Relaxed structures: F-43m TiCoSb(110) on Fm-3m Cs2PtCl6(110)

3 cells of TiCoSb(110) on 1 of Cs2PtCl6(110), with [1-1-2] along [1-10]; the film is strained by +0.4% and +0.4% in the plane and −0.2% along its normal. The learned potential PET-MAD placed the film on the substrate, for up to three pairs of terminations. DFT then relaxed up to 6 Å on each side of the interface, with the rest of the substrate held and the rest of the film rigid, and the same atoms of each slab alone.

The interface (36 Cl, 33 Co, 12 Cs, 6 Pt, 33 Sb and 33 Ti atoms), relaxed in r2SCAN+rVV10:
153
Lattice="7.1792 0 0 0 10.153 0 0 0 57.6" pbc="T T F"
Cl 1.934 5.071 6.642
Cl 5.24 5.074 6.637
Cs 0.004 2.634 8.3
Cl 3.589 2.735 8.281
Pt 3.588 5.075 8.281
Cl 3.586 7.416 8.277
Cs 0 7.516 8.305
Cl 5.246 5.074 9.948
Cl 1.934 5.073 9.952
Cl 1.645 -0.001 10.197
Cl 5.535 10.151 10.197
Pt 0.001 0.001 11.865
Cl 0 2.339 11.864
Cs 3.59 2.548 11.877
Cs 3.593 7.604 11.874
Cl 0 7.816 11.867
Cl 1.654 0 13.522
Cl 5.526 0 13.522
Cl 1.936 5.077 13.804
Cl 5.243 5.077 13.804
Cs 0 2.538 15.457
Cl 3.59 2.738 15.457
Pt 3.59 5.077 15.457
Cl 3.59 7.415 15.457
Cs 0 7.615 15.457
Cl 1.936 5.077 17.111
Cl 5.243 5.077 17.111
Cl 1.654 0 17.393
Cl 5.526 0 17.393
Pt 0 0 19.047
Cl 0 2.339 19.047
Cs 3.59 2.538 19.047
Cs 3.59 7.615 19.047
Cl 0 7.814 19.047
Cl 1.654 0 20.701
Cl 5.526 0 20.701
Cl 1.936 5.077 20.983
Cl 5.243 5.077 20.983
Cl 3.615 2.69 22.534
Pt 3.593 5.035 22.625
Cl 3.569 7.364 22.709
Cs 0.01 7.679 22.694
Cs 0.064 2.309 22.819
Cl 1.895 4.955 24.266
Cl 5.235 5.016 24.313
Cl 1.906 9.914 24.49
Cs 3.592 2.292 25.867
Cl 5.611 9.731 26.044
Cs 3.174 7.432 26.24
Cl 0.157 2.287 26.588
Pt 0.182 0.128 27.406
Cl 0.063 8.058 28.334
Cl 2.27 0.55 28.596
Cl 4.708 4.051 28.71
Sb 1.054 4.072 30.142
Sb 5.809 0.688 30.151
Sb 3.501 7.445 30.19
Ti 3.476 2.379 30.277
Ti 5.848 5.68 30.292
Co 5.911 8.257 30.275
Ti 1.075 9.171 30.282
Co 1.051 1.536 30.374
Co 3.42 4.93 30.393
Ti 7.05 2.366 32.229
Ti 4.675 9.128 32.235
Co 4.616 1.551 32.259
Co 6.991 4.928 32.254
Ti 2.249 5.753 32.255
Sb 7.061 7.442 32.306
Co 2.247 8.32 32.257
Sb 2.273 0.677 32.351
Sb 4.64 4.053 32.373
Sb 5.834 0.689 34.332
Sb 1.04 4.07 34.335
Sb 3.444 7.459 34.336
Co 5.844 8.298 34.346
Co 1.051 1.531 34.367
Ti 3.428 2.381 34.379
Co 3.436 4.92 34.376
Ti 5.832 5.774 34.363
Ti 1.043 9.146 34.357
Sb 2.251 0.681 36.407
Co 4.639 1.532 36.408
Ti 7.033 2.377 36.408
Sb 4.644 4.066 36.407
Co 7.032 4.917 36.408
Ti 2.247 5.761 36.408
Sb 7.037 7.45 36.407
Co 2.246 8.301 36.408
Ti 4.64 9.146 36.408
Sb 5.841 0.681 38.467
Co 1.049 1.532 38.468
Ti 3.443 2.377 38.468
Sb 1.055 4.066 38.467
Co 3.442 4.917 38.468
Ti 5.836 5.761 38.468
Sb 3.448 7.45 38.467
Co 5.835 8.301 38.468
Ti 1.05 9.146 38.468
Sb 2.251 0.681 40.527
Co 4.639 1.532 40.529
Ti 7.033 2.377 40.528
Sb 4.644 4.066 40.527
Co 7.032 4.917 40.529
Ti 2.247 5.761 40.528
Sb 7.037 7.45 40.527
Co 2.246 8.301 40.529
Ti 4.64 9.146 40.528
Sb 5.841 0.681 42.587
Co 1.049 1.532 42.589
Ti 3.443 2.377 42.588
Sb 1.055 4.066 42.587
Co 3.442 4.917 42.589
Ti 5.836 5.761 42.588
Sb 3.448 7.45 42.587
Co 5.835 8.301 42.589
Ti 1.05 9.146 42.588
Sb 2.251 0.681 44.647
Co 4.639 1.532 44.649
Ti 7.033 2.377 44.648
Sb 4.644 4.066 44.647
Co 7.032 4.917 44.649
Ti 2.247 5.761 44.648
Sb 7.037 7.45 44.647
Co 2.246 8.301 44.649
Ti 4.64 9.146 44.648
Sb 5.833 0.687 46.716
Co 1.041 1.537 46.665
Ti 3.439 2.381 46.677
Sb 1.047 4.071 46.716
Co 3.434 4.921 46.665
Ti 5.832 5.766 46.677
Sb 3.44 7.455 46.716
Co 5.827 8.306 46.665
Ti 1.046 9.15 46.677
Sb 2.247 0.686 48.701
Co 4.595 1.564 48.749
Sb 4.64 4.071 48.701
Co 6.988 4.948 48.749
Sb 7.034 7.455 48.701
Co 2.201 8.332 48.749
Ti 7.034 2.377 48.816
Ti 2.248 5.761 48.816
Ti 4.641 9.145 48.816
Co 0.983 1.576 50.623
Co 3.377 4.96 50.623
Co 5.77 8.345 50.623
Ti 3.377 2.428 50.66
Ti 5.77 5.812 50.66
Ti 0.984 9.197 50.66
Sb 5.747 0.746 50.965
Sb 0.961 4.13 50.965
Sb 3.354 7.514 50.965

The strained slab of F-43m TiCoSb(110) alone (33 Co, 33 Sb and 33 Ti atoms), relaxed in r2SCAN+rVV10:
99
Lattice="7.1792 0 0 0 10.153 0 0 0 34.56" pbc="T T F"
Sb 5.767 0.711 6.792
Sb 0.981 4.095 6.792
Sb 3.373 7.48 6.792
Co 1.052 1.505 7.182
Ti 3.402 2.382 7.155
Co 3.446 4.889 7.182
Ti 5.794 5.766 7.155
Co 5.838 8.274 7.182
Ti 1.008 9.15 7.155
Co 4.651 1.501 9.025
Ti 7.123 2.289 8.977
Co 7.044 4.886 9.025
Ti 2.337 5.674 8.977
Co 2.258 8.27 9.025
Ti 4.73 9.058 8.977
Sb 2.33 0.603 9.104
Sb 4.723 3.987 9.104
Sb 7.116 7.371 9.104
Sb 5.887 0.626 11.083
Co 1.107 1.468 11.123
Ti 3.489 2.321 11.12
Sb 1.101 4.01 11.083
Co 3.5 4.852 11.123
Ti 5.882 5.705 11.12
Sb 3.494 7.395 11.083
Co 5.894 8.237 11.123
Ti 1.096 9.09 11.12
Sb 2.31 0.617 13.161
Co 4.697 1.468 13.162
Ti 7.091 2.312 13.162
Sb 4.703 4.001 13.161
Co 7.09 4.852 13.162
Ti 2.305 5.697 13.162
Sb 7.096 7.385 13.161
Co 2.304 8.236 13.162
Ti 4.698 9.081 13.162
Sb 5.899 0.617 15.221
Co 1.108 1.468 15.222
Ti 3.502 2.312 15.222
Sb 1.113 4.001 15.221
Co 3.501 4.852 15.222
Ti 5.895 5.697 15.222
Sb 3.506 7.385 15.221
Co 5.894 8.236 15.222
Ti 1.109 9.081 15.222
Sb 2.31 0.617 17.281
Co 4.697 1.468 17.282
Ti 7.091 2.312 17.282
Sb 4.703 4.001 17.281
Co 7.09 4.852 17.282
Ti 2.305 5.697 17.282
Sb 7.096 7.385 17.281
Co 2.304 8.236 17.282
Ti 4.698 9.081 17.282
Sb 5.899 0.617 19.341
Co 1.108 1.468 19.342
Ti 3.502 2.312 19.342
Sb 1.113 4.001 19.341
Co 3.501 4.852 19.342
Ti 5.895 5.697 19.342
Sb 3.506 7.385 19.341
Co 5.894 8.236 19.342
Ti 1.109 9.081 19.342
Sb 2.31 0.617 21.401
Co 4.697 1.468 21.402
Ti 7.091 2.312 21.402
Sb 4.703 4.001 21.401
Co 7.09 4.852 21.402
Ti 2.305 5.697 21.402
Sb 7.096 7.385 21.401
Co 2.304 8.236 21.402
Ti 4.698 9.081 21.402
Co 1.099 1.473 23.419
Ti 3.497 2.317 23.431
Co 3.492 4.857 23.419
Ti 5.89 5.701 23.431
Co 5.885 8.241 23.419
Ti 1.104 9.085 23.431
Sb 5.891 0.622 23.47
Sb 1.105 4.007 23.47
Sb 3.498 7.391 23.47
Sb 2.306 0.622 25.455
Co 4.653 1.499 25.502
Sb 4.699 4.006 25.455
Co 7.046 4.884 25.502
Sb 7.092 7.39 25.455
Co 2.26 8.268 25.502
Ti 7.092 2.312 25.57
Ti 2.306 5.696 25.57
Ti 4.699 9.081 25.57
Co 1.042 1.512 27.377
Ti 3.436 2.364 27.414
Co 3.435 4.896 27.377
Ti 5.829 5.748 27.414
Co 5.828 8.28 27.377
Ti 1.042 9.132 27.414
Sb 5.806 0.681 27.719
Sb 1.019 4.066 27.719
Sb 3.413 7.45 27.719
